Relaxed crystal structures

Y3IrSn2 (Pnma), relaxed in r2SCAN:
{"group": "Pnma", "cell": {"a": 12.301, "b": 4.392, "c": 11.634}, "sites": [["Y", "4c", 0.0546, 0.25, 0.1315], ["Y", "4c", 0.2405, 0.25, 0.7933], ["Y", "4c", 0.3809, 0.25, 0.0463], ["Ir", "4c", 0.1255, 0.25, 0.3708], ["Sn", "4c", 0.0023, 0.25, 0.692], ["Sn", "4c", 0.3121, 0.25, 0.4996]]}

YIr3 (R-3m), relaxed in r2SCAN:
{"group": "R-3m", "cell": {"a": 5.274, "c": 26.21}, "sites": [["Y", "3a", 0, 0, 0], ["Y", "6c", 0, 0, 0.1391], ["Ir", "3b", 0, 0, 0.5], ["Ir", "6c", 0, 0, 0.3325], ["Ir", "18h", 0.4991, 0.5009, 0.0817]]}

YIr5 (P6/mmm), relaxed in r2SCAN:
{"group": "P6/mmm", "cell": {"a": 5.249, "c": 4.319}, "sites": [["Y", "1a", 0, 0, 0], ["Ir", "2c", "1/3", "2/3", 0], ["Ir", "3g", 0.5, 0, 0.5]]}

YIr3 (P63/mmc), relaxed in r2SCAN:
{"group": "P6_3/mmc", "cell": {"a": 5.272, "c": 17.455}, "sites": [["Y", "2c", "1/3", "2/3", 0.25], ["Y", "4f", "1/3", "2/3", 0.0414], ["Ir", "2a", 0, 0, 0], ["Ir", "2b", 0, 0, 0.25], ["Ir", "2d", "1/3", "2/3", 0.75], ["Ir", "12k", 0.167, 0.334, 0.627]]}

YIr3 (Pbcm), relaxed in r2SCAN:
{"group": "Pbcm", "cell": {"a": 5.296, "b": 9.115, "c": 17.403}, "sites": [["Y", "4d", 0.218, 0.5795, 0.25], ["Y", "8e", 0.2471, 0.5826, 0.0412], ["Ir", "4c", 0.2351, 0.25, 0], ["Ir", "4d", 0.2969, 0.244, 0.25], ["Ir", "4d", 0.2905, 0.915, 0.25], ["Ir", "8e", 0.2478, 0.0805, 0.1254], ["Ir", "8e", 0.504, 0.3318, 0.1207], ["Ir", "8e", 0.0031, 0.3319, 0.1345]]}

Y6Ir17 (P-6m2), relaxed in r2SCAN:
{"group": "P-6m2", "cell": {"a": 5.262, "c": 17.184}, "sites": [["Y", "1c", "1/3", "2/3", 0], ["Y", "2h", "1/3", "2/3", 0.2093], ["Y", "2i", "2/3", "1/3", 0.292], ["Y", "1f", "2/3", "1/3", 0.5], ["Ir", "1a", 0, 0, 0], ["Ir", "1e", "2/3", "1/3", 0], ["Ir", "6n", 0.8332, 0.1668, 0.1253], ["Ir", "2g", 0, 0, 0.2554], ["Ir", "6n", 0.1717, 0.8283, 0.3801], ["Ir", "1b", 0, 0, 0.5]]}

Y5Ir13 (P-6m2), relaxed in r2SCAN:
{"group": "P-6m2", "cell": {"a": 5.29, "c": 13.084}, "sites": [["Y", "1c", "1/3", "2/3", 0], ["Y", "2h", "1/3", "2/3", 0.2733], ["Y", "2i", "2/3", "1/3", 0.3748], ["Ir", "1a", 0, 0, 0], ["Ir", "1e", "2/3", "1/3", 0], ["Ir", "6n", 0.8332, 0.1668, 0.1643], ["Ir", "2g", 0, 0, 0.3362], ["Ir", "3k", 0.1711, 0.8289, 0.5]]}

YIr2 (P63/mmc), relaxed in r2SCAN:
{"group": "P6_3/mmc", "cell": {"a": 5.331, "c": 8.679}, "sites": [["Y", "4f", "1/3", "2/3", 0.0677], ["Ir", "2a", 0, 0, 0], ["Ir", "6h", 0.8302, 0.6604, 0.25]]}

Y2Ir7 (P63/mmc), relaxed in r2SCAN:
{"group": "P6_3/mmc", "cell": {"a": 5.262, "c": 26.138}, "sites": [["Y", "4f", "1/3", "2/3", 0.0292], ["Y", "4f", "1/3", "2/3", 0.1763], ["Ir", "2a", 0, 0, 0], ["Ir", "4e", 0, 0, 0.1665], ["Ir", "4f", "1/3", "2/3", 0.834], ["Ir", "6h", 0.8329, 0.6658, 0.25], ["Ir", "12k", 0.8334, 0.6668, 0.0849]]}

YIr3 (P63/mmc), relaxed in r2SCAN:
{"group": "P6_3/mmc", "cell": {"a": 5.273, "c": 34.928}, "sites": [["Y", "2a", 0, 0, 0], ["Y", "4e", 0, 0, 0.1041], ["Y", "4f", "1/3", "2/3", 0.6455], ["Y", "2d", "1/3", "2/3", 0.75], ["Ir", "4f", "1/3", "2/3", 0.9995], ["Ir", "12k", 0.4993, 0.9986, 0.0613], ["Ir", "4f", "1/3", "2/3", 0.1252], ["Ir", "12k", 0.1664, 0.3328, 0.1885], ["Ir", "2c", "1/3", "2/3", 0.25], ["Ir", "2b", 0, 0, 0.25]]}
